Relaxed crystal structures

Sc3RuC4 (Immm), relaxed in PBEsol:
{"group": "Immm", "cell": {"a": 3.28, "b": 4.468, "c": 12.267}, "sites": [["Sc", "2a", 0, 0, 0], ["Sc", "4j", 0.5, 0, 0.3101], ["Ru", "2c", 0.5, 0.5, 0], ["C", "8l", 0, 0.34, 0.3714]]}
